Relaxed surfaces of YInO3 (P63cm)

Miller indices refer to the conventional cell with roughly a = 6.3 Å, c = 12.2 Å. A slab's termination, or an adsorbate's site, needn't be the most stable one. Unless it was free, the lattice is the bulk crystal's, which may come from another functional.

A (11-22) slab (24 In, 72 O and 24 Y atoms), relaxed in r2SCAN with the first 46 atoms held:
120
Lattice="10.8919 0 0 0 13.7891 0 0 0 26.4929" pbc="T T F"
O 0 11.144 11.305
In 0 6.519 11.482
In 3.63 6.518 11.483
In 7.262 6.518 11.483
O 3.779 11.027 11.534
O 7.113 11.027 11.534
Y 0 2.611 11.835
Y 5.446 9.506 11.835
Y 3.631 3.001 12.035
Y 7.261 3.001 12.035
Y 1.815 9.895 12.035
Y 9.077 9.895 12.035
O 0 8.451 12.27
In 0 12.935 12.416
In 3.63 12.935 12.415
In 7.262 12.935 12.415
O 3.474 8.328 12.511
O 7.418 8.328 12.511
O 1.667 3.254 13.246
O 9.225 3.254 13.246
O 3.631 5.257 13.191
O 7.261 5.257 13.191
O 1.815 12.151 13.191
O 9.077 12.151 13.191
O 3.474 1.037 13.283
O 7.418 1.037 13.283
O 0 0.914 13.524
O 5.446 3.137 13.475
O 0 5.912 13.527
O 5.446 12.806 13.527
O 5.446 9.71 14.103
In 1.816 5.084 14.281
In 5.446 5.085 14.28
In 9.076 5.084 14.281
O 1.667 9.593 14.332
O 9.225 9.593 14.332
Y 5.446 1.177 14.634
Y 0 8.072 14.634
Y 1.815 1.567 14.833
Y 9.077 1.567 14.833
Y 3.631 8.462 14.833
Y 7.261 8.462 14.833
O 5.446 7.017 15.068
In 1.816 11.501 15.213
In 5.446 11.501 15.214
In 9.076 11.501 15.213
O 3.611 7.431 8.029
O 7.258 7.417 8.035
O 0.034 4.443 8.14
O 3.511 3.087 8.215
O 10.878 8.775 8.157
O 3.571 1.616 8.339
O 5.412 12.514 8.502
O 6.938 1.947 8.567
In 5.432 8.01 8.698
In 1.848 8.111 8.741
In 9.01 8.137 8.723
O 1.681 12.519 8.732
O 9.121 12.628 8.749
Y 10.861 11.165 9.121
Y 5.498 3.646 9.186
In 5.394 0.626 9.329
Y 1.825 4.344 9.272
Y 3.638 11.494 9.34
In 8.67 0.764 9.406
Y 9.278 4.453 9.382
Y 7.192 11.512 9.351
O 5.435 9.931 9.472
In 1.901 0.624 9.571
O 2.006 9.908 9.734
O 8.849 9.941 9.71
O 1.786 6.655 10.318
O 9.112 6.681 10.32
O 3.878 4.695 10.449
O 7.102 4.668 10.379
O 3.664 13.568 10.446
O 1.9 2.513 10.507
O 9.014 2.518 10.474
O 7.112 13.581 10.469
O 0.029 0.444 10.714
O 5.385 2.29 10.825
O 0.018 4.561 10.84
O 5.456 7.352 10.77
O 8.863 6.921 15.191
O 1.945 6.929 15.352
O 3.826 1.936 15.906
O 1.778 3.839 15.908
O 7.238 1.901 16.037
O 3.627 10.721 16.007
O 7.244 10.712 16.02
O 8.883 13.409 15.987
O 9.212 4.226 16.223
O 10.805 1.741 16.274
O 5.228 4.425 16.291
O 2.008 13.423 16.276
O 10.891 11.406 16.405
O 5.426 13.283 16.406
O 10.664 8.01 16.959
O 3.873 8.081 17.098
In 0.175 3.575 17.227
O 7.202 7.951 17.228
In 3.394 3.691 17.261
Y 9.041 6.314 17.316
Y 5.402 6.481 17.31
Y 10.661 13.647 17.337
In 6.748 3.4 17.389
Y 3.722 0.654 17.546
Y 7.283 0.275 17.569
Y 1.828 7.015 17.584
In 10.75 9.847 17.893
O 0.153 5.467 18.021
In 3.845 9.934 18.009
In 7.083 9.878 18.005
O 7.203 5.253 18.088
O 3.449 5.581 18.072
O 2.243 2.183 18.155
O 5.683 1.741 18.257
O 1.818 9.381 18.406
O 9.119 0.434 18.581
O 8.953 10.414 18.627

A (10-10) slab (12 In, 36 O and 12 Y atoms), relaxed in r2SCAN:
60
Lattice="6.2884 0 0 0 12.2718 0 0 0 24.6892" pbc="T T F"
O 1.774 5.326 7.724
O 4.515 11.462 7.724
O 6.094 2.844 7.782
O 0.195 8.979 7.782
O 2.115 1.287 7.94
In 1.844 3.31 7.912
O 4.173 7.423 7.94
In 4.445 9.446 7.912
Y 6.226 0.554 8.019
Y 0.063 6.69 8.019
Y 3.136 0.029 9.536
Y 3.152 6.165 9.536
In 5.182 3.35 9.578
O 3.11 3.747 9.622
O 5.407 5.455 9.606
In 1.107 9.486 9.578
O 3.178 9.883 9.622
O 0.882 11.591 9.606
O 5.031 1.218 9.708
O 1.257 7.354 9.708
O 2.18 1.249 11.269
O 4.108 7.384 11.269
O 6.26 3.02 11.404
O 0.028 9.156 11.404
Y 6.287 0.459 11.497
In 2.079 3.348 11.452
Y 0.002 6.595 11.497
In 4.21 9.484 11.452
O 2.005 5.422 11.597
O 4.284 11.558 11.597
O 5.149 5.422 13.093
O 1.139 11.558 13.093
Y 3.142 0.459 13.192
In 5.223 3.348 13.238
Y 3.146 6.595 13.192
In 1.065 9.484 13.238
O 3.116 3.02 13.285
O 3.172 9.156 13.285
O 5.324 1.249 13.42
O 0.964 7.384 13.42
O 1.887 1.218 14.982
O 4.401 7.354 14.982
In 2.037 3.35 15.112
O 6.254 3.747 15.067
O 2.262 5.455 15.084
In 4.251 9.486 15.112
O 0.034 9.883 15.067
O 4.026 11.591 15.084
Y 6.281 0.029 15.153
Y 0.008 6.165 15.153
Y 3.081 0.554 16.67
O 5.259 1.287 16.749
Y 3.207 6.69 16.67
O 1.029 7.423 16.749
In 4.988 3.31 16.777
In 1.3 9.446 16.777
O 2.95 2.844 16.907
O 3.339 8.979 16.907
O 4.918 5.326 16.965
O 1.371 11.462 16.965
